Relaxed structures: LaNiSiN

In LaNiSiN, one N atom in 8 was replaced by C, O or P. All runs used one cell of 32 atoms, in which the atoms and the lattice relaxed.

LaNiSiN (P4/nmm), relaxed in HSEsol:
{"group": "P4/nmm", "origin": 2, "cell": {"a": 3.772, "c": 8.293}, "sites": [["La", "2c", 0.25, 0.25, 0.3402], ["N", "2c", 0.25, 0.25, 0.6379], ["Ni", "2a", 0.25, 0.75, 0], ["Si", "2c", 0.25, 0.25, 0.8498]]}

C substituting for N in LaNiSiN (P4/nmm), 1 in 8, relaxed in r2SCAN:
{"group": "I4mm", "cell": {"a": 7.671, "c": 16.718}, "sites": [["C", "2a", 0, 0, 0.3177], ["La", "2a", 0, 0, 0.1683], ["La", "2a", 0, 0, 0.6696], ["La", "4b", 0, 0.5, 0.1704], ["La", "8c", 0.2494, 0.2494, 0.33], ["N", "2a", 0, 0, 0.8194], ["N", "4b", 0, 0.5, 0.3194], ["N", "8c", 0.2486, 0.2486, 0.6801], ["Ni", "8d", 0, 0.2505, 0.9999], ["Ni", "8d", 0, 0.2517, 0.5011], ["Si", "2a", 0, 0, 0.4269], ["Si", "2a", 0, 0, 0.9254], ["Si", "4b", 0, 0.5, 0.4252], ["Si", "8c", 0.2497, 0.2497, 0.5745]]}

C substituting for N in LaNiSiN (P4/nmm), 1 in 8, relaxed in PBEsol:
{"group": "I4mm", "cell": {"a": 7.598, "c": 16.649}, "sites": [["C", "2a", 0, 0, 0.3168], ["La", "2a", 0, 0, 0.1683], ["La", "2a", 0, 0, 0.6701], ["La", "4b", 0, 0.5, 0.1709], ["La", "8c", 0.2496, 0.2496, 0.3295], ["N", "2a", 0, 0, 0.8183], ["N", "4b", 0, 0.5, 0.3184], ["N", "8c", 0.2489, 0.2489, 0.6812], ["Ni", "8d", 0, 0.2505, 0.9999], ["Ni", "8d", 0, 0.2517, 0.5011], ["Si", "2a", 0, 0, 0.4262], ["Si", "2a", 0, 0, 0.9247], ["Si", "4b", 0, 0.5, 0.4245], ["Si", "8c", 0.2497, 0.2497, 0.5753]]}

C substituting for N in LaNiSiN (P4/nmm), 1 in 8, relaxed in HSE06:
{"group": "I4mm", "cell": {"a": 7.627, "c": 16.732}, "sites": [["C", "2a", 0, 0, 0.3179], ["La", "2a", 0, 0, 0.1686], ["La", "2a", 0, 0, 0.6698], ["La", "4b", 0, 0.5, 0.1708], ["La", "8c", 0.2495, 0.2495, 0.3295], ["N", "2a", 0, 0, 0.8194], ["N", "4b", 0, 0.5, 0.3192], ["N", "8c", 0.2488, 0.2488, 0.6802], ["Ni", "8d", 0, 0.2505, 0.9999], ["Ni", "8d", 0, 0.2519, 0.5012], ["Si", "2a", 0, 0, 0.4264], ["Si", "2a", 0, 0, 0.9249], ["Si", "4b", 0, 0.5, 0.4244], ["Si", "8c", 0.2495, 0.2495, 0.5752]]}

C substituting for N in LaNiSiN (P4/nmm), 1 in 8, relaxed in HSEsol:
{"group": "I4mm", "cell": {"a": 7.563, "c": 16.642}, "sites": [["C", "2a", 0, 0, 0.3179], ["La", "2a", 0, 0, 0.1686], ["La", "2a", 0, 0, 0.6699], ["La", "4b", 0, 0.5, 0.1709], ["La", "8c", 0.2497, 0.2497, 0.3293], ["N", "2a", 0, 0, 0.8194], ["N", "4b", 0, 0.5, 0.3192], ["N", "8c", 0.2489, 0.2489, 0.6803], ["Ni", "8d", 0, 0.2506, 0.9999], ["Ni", "8d", 0, 0.2519, 0.5012], ["Si", "2a", 0, 0, 0.4266], ["Si", "2a", 0, 0, 0.9251], ["Si", "4b", 0, 0.5, 0.4246], ["Si", "8c", 0.2496, 0.2496, 0.5751]]}

O substituting for N in LaNiSiN (P4/nmm), 1 in 8, relaxed in r2SCAN:
{"group": "I4mm", "cell": {"a": 7.664, "c": 16.582}, "sites": [["La", "2a", 0, 0, 0.1656], ["La", "2a", 0, 0, 0.6687], ["La", "4b", 0, 0.5, 0.1689], ["La", "8c", 0.247, 0.247, 0.8309], ["N", "2a", 0, 0, 0.8192], ["N", "4b", 0, 0.5, 0.3187], ["N", "8c", 0.2491, 0.2491, 0.1815], ["Ni", "8d", 0, 0.2498, 0.4994], ["Ni", "8d", 0, 0.2503, 0], ["O", "2a", 0, 0, 0.3206], ["Si", "2a", 0, 0, 0.428], ["Si", "2a", 0, 0, 0.9265], ["Si", "4b", 0, 0.5, 0.4255], ["Si", "8c", 0.2498, 0.2498, 0.0744]]}

O substituting for N in LaNiSiN (P4/nmm), 1 in 8, relaxed in PBEsol:
{"group": "I4mm", "cell": {"a": 7.588, "c": 16.534}, "sites": [["La", "2a", 0, 0, 0.1667], ["La", "2a", 0, 0, 0.6693], ["La", "4b", 0, 0.5, 0.1694], ["La", "8c", 0.2471, 0.2471, 0.8304], ["N", "2a", 0, 0, 0.8182], ["N", "4b", 0, 0.5, 0.3176], ["N", "8c", 0.2492, 0.2492, 0.1825], ["Ni", "8d", 0, 0.25, 0.4995], ["Ni", "8d", 0, 0.2504, 0.0001], ["O", "2a", 0, 0, 0.3194], ["Si", "2a", 0, 0, 0.4271], ["Si", "2a", 0, 0, 0.9257], ["Si", "4b", 0, 0.5, 0.4246], ["Si", "8c", 0.2499, 0.2499, 0.0752]]}

O substituting for N in LaNiSiN (P4/nmm), 1 in 8, relaxed in HSE06:
{"group": "I4mm", "cell": {"a": 7.624, "c": 16.582}, "sites": [["La", "2a", 0, 0, 0.1657], ["La", "2a", 0, 0, 0.669], ["La", "4b", 0, 0.5, 0.1692], ["La", "8c", 0.2468, 0.2468, 0.8307], ["N", "2a", 0, 0, 0.8191], ["N", "4b", 0, 0.5, 0.3186], ["N", "8c", 0.2494, 0.2494, 0.1816], ["Ni", "8d", 0, 0.2496, 0.4994], ["Ni", "8d", 0, 0.2504, 0.0001], ["O", "2a", 0, 0, 0.32], ["Si", "2a", 0, 0, 0.4271], ["Si", "2a", 0, 0, 0.926], ["Si", "4b", 0, 0.5, 0.425], ["Si", "8c", 0.2498, 0.2498, 0.075]]}

O substituting for N in LaNiSiN (P4/nmm), 1 in 8, relaxed in HSEsol:
{"group": "I4mm", "cell": {"a": 7.554, "c": 16.512}, "sites": [["La", "2a", 0, 0, 0.1663], ["La", "2a", 0, 0, 0.6693], ["La", "4b", 0, 0.5, 0.1694], ["La", "8c", 0.2471, 0.2471, 0.8305], ["N", "2a", 0, 0, 0.8191], ["N", "4b", 0, 0.5, 0.3186], ["N", "8c", 0.2493, 0.2493, 0.1816], ["Ni", "8d", 0, 0.2499, 0.4994], ["Ni", "8d", 0, 0.2503, 0], ["O", "2a", 0, 0, 0.32], ["Si", "2a", 0, 0, 0.4273], ["Si", "2a", 0, 0, 0.926], ["Si", "4b", 0, 0.5, 0.4251], ["Si", "8c", 0.2497, 0.2497, 0.0749]]}

P substituting for N in LaNiSiN (P4/nmm), 1 in 8, relaxed in r2SCAN:
{"group": "I4mm", "cell": {"a": 7.754, "c": 16.794}, "sites": [["La", "2a", 0, 0, 0.1516], ["La", "2a", 0, 0, 0.6673], ["La", "4b", 0, 0.5, 0.1711], ["La", "8c", 0.2416, 0.2416, 0.8307], ["N", "2a", 0, 0, 0.822], ["N", "4b", 0, 0.5, 0.319], ["N", "8c", 0.245, 0.245, 0.6792], ["Ni", "8d", 0, 0.253, 0.0004], ["Ni", "8d", 0, 0.2583, 0.5023], ["P", "2a", 0, 0, 0.3117], ["Si", "2a", 0, 0, 0.4421], ["Si", "2a", 0, 0, 0.9294], ["Si", "4b", 0, 0.5, 0.4242], ["Si", "8c", 0.2479, 0.2479, 0.5742]]}

P substituting for N in LaNiSiN (P4/nmm), 1 in 8, relaxed in PBEsol:
{"group": "I4mm", "cell": {"a": 7.68, "c": 16.711}, "sites": [["La", "2a", 0, 0, 0.1519], ["La", "2a", 0, 0, 0.6682], ["La", "4b", 0, 0.5, 0.1715], ["La", "8c", 0.2416, 0.2416, 0.8303], ["N", "2a", 0, 0, 0.8207], ["N", "4b", 0, 0.5, 0.3179], ["N", "8c", 0.2453, 0.2453, 0.6805], ["Ni", "8d", 0, 0.2529, 0.0005], ["Ni", "8d", 0, 0.2584, 0.5022], ["P", "2a", 0, 0, 0.3106], ["Si", "2a", 0, 0, 0.4409], ["Si", "2a", 0, 0, 0.9286], ["Si", "4b", 0, 0.5, 0.4234], ["Si", "8c", 0.2479, 0.2479, 0.5749]]}

P substituting for N in LaNiSiN (P4/nmm), 1 in 8, relaxed in HSE06:
{"group": "I4mm", "cell": {"a": 7.722, "c": 16.769}, "sites": [["La", "2a", 0, 0, 0.152], ["La", "2a", 0, 0, 0.667], ["La", "4b", 0, 0.5, 0.1715], ["La", "8c", 0.2415, 0.2415, 0.8303], ["N", "2a", 0, 0, 0.8222], ["N", "4b", 0, 0.5, 0.3184], ["N", "8c", 0.2448, 0.2448, 0.6793], ["Ni", "8d", 0, 0.2527, 0.0004], ["Ni", "8d", 0, 0.2592, 0.5024], ["P", "2a", 0, 0, 0.3123], ["Si", "2a", 0, 0, 0.443], ["Si", "2a", 0, 0, 0.9293], ["Si", "4b", 0, 0.5, 0.4233], ["Si", "8c", 0.2478, 0.2478, 0.5746]]}

P substituting for N in LaNiSiN (P4/nmm), 1 in 8, relaxed in HSEsol:
{"group": "I4mm", "cell": {"a": 7.655, "c": 16.68}, "sites": [["La", "2a", 0, 0, 0.1522], ["La", "2a", 0, 0, 0.6673], ["La", "4b", 0, 0.5, 0.1716], ["La", "8c", 0.2413, 0.2413, 0.8302], ["N", "2a", 0, 0, 0.822], ["N", "4b", 0, 0.5, 0.3185], ["N", "8c", 0.2453, 0.2453, 0.6794], ["Ni", "8d", 0, 0.2528, 0.0004], ["Ni", "8d", 0, 0.259, 0.5024], ["P", "2a", 0, 0, 0.312], ["Si", "2a", 0, 0, 0.4426], ["Si", "2a", 0, 0, 0.9295], ["Si", "4b", 0, 0.5, 0.4236], ["Si", "8c", 0.2479, 0.2479, 0.5744]]}
